Relaxed crystal structures

Ca3(BO3)2 (R-3c), relaxed in r2SCAN+rVV10:
{"group": "R-3c", "cell": {"a": 8.609, "c": 11.648}, "sites": [["Ca", "18e", 0.3595, 0, 0.25], ["B", "12c", 0, 0, 0.1175], ["O", "36f", 0.1668, 0.0135, 0.1149]]}

Sn3(BO3)2 (R-3c), relaxed in r2SCAN+rVV10:
{"group": "R-3c", "cell": {"a": 9.31, "c": 12.676}, "sites": [["Sn", "18e", 0.3136, 0, 0.25], ["B", "12c", 0, 0, 0.1389], ["O", "36f", 0.1647, 0.0408, 0.1384]]}

Ba3(BO3)2 (R-3c), relaxed in r2SCAN+rVV10:
{"group": "R-3c", "cell": {"a": 9.512, "c": 13.231}, "sites": [["Ba", "18e", 0.3502, 0, 0.25], ["B", "12c", 0, 0, 0.1138], ["O", "36f", 0.1496, 0.0068, 0.1133]]}

Mg3(BO3)2 (R-3c), relaxed in r2SCAN+rVV10:
{"group": "R-3c", "cell": {"a": 8.001, "c": 10.855}, "sites": [["Mg", "18e", 0.3539, 0, 0.25], ["B", "12c", 0, 0, 0.1207], ["O", "36f", 0.1794, 0.0187, 0.1165]]}

Cd3(BO3)2 (R-3c), relaxed in r2SCAN+rVV10:
{"group": "R-3c", "cell": {"a": 8.486, "c": 11.775}, "sites": [["Cd", "18e", 0.355, 0, 0.25], ["B", "12c", 0, 0, 0.1199], ["O", "36f", 0.1692, 0.0149, 0.116]]}

Ge3(BO3)2 (R-3c), relaxed in r2SCAN+rVV10:
{"group": "R-3c", "cell": {"a": 9.118, "c": 12.071}, "sites": [["Ge", "18e", 0.2925, 0, 0.25], ["B", "12c", 0, 0, 0.1386], ["O", "36f", 0.1649, 0.0323, 0.1389]]}
